Relaxed crystal structures

RbCd4As3 (P4/mmm), relaxed in r2SCAN:
{"group": "P4/mmm", "cell": {"a": 4.507, "c": 10.721}, "sites": [["Rb", "1a", 0, 0, 0], ["Cd", "4i", 0, 0.5, 0.3341], ["As", "1b", 0, 0, 0.5], ["As", "2h", 0.5, 0.5, 0.1938]]}

CsCd4Sb3 (P4/mmm), relaxed in r2SCAN:
{"group": "P4/mmm", "cell": {"a": 4.751, "c": 11.616}, "sites": [["Cs", "1a", 0, 0, 0], ["Cd", "4i", 0, 0.5, 0.3381], ["Sb", "1b", 0, 0, 0.5], ["Sb", "2h", 0.5, 0.5, 0.1979]]}

CsCd4As3 (P-43m), relaxed in r2SCAN:
{"group": "P-43m", "cell": {"a": 6.427}, "sites": [["Cs", "1b", 0.5, 0.5, 0.5], ["Cd", "4e", 0.1907, 0.1907, 0.1907], ["As", "3d", 0.5, 0, 0]]}

CsHg4P3 (Amm2), relaxed in r2SCAN:
{"group": "Amm2", "cell": {"a": 10.892, "b": 6.438, "c": 6.904}, "sites": [["Cs", "2a", 0, 0, 0], ["Hg", "8f", 0.3367, 0.2391, 0.105], ["P", "2b", 0.5, 0, 0.2398], ["P", "4c", 0.1882, 0, 0.5213]]}
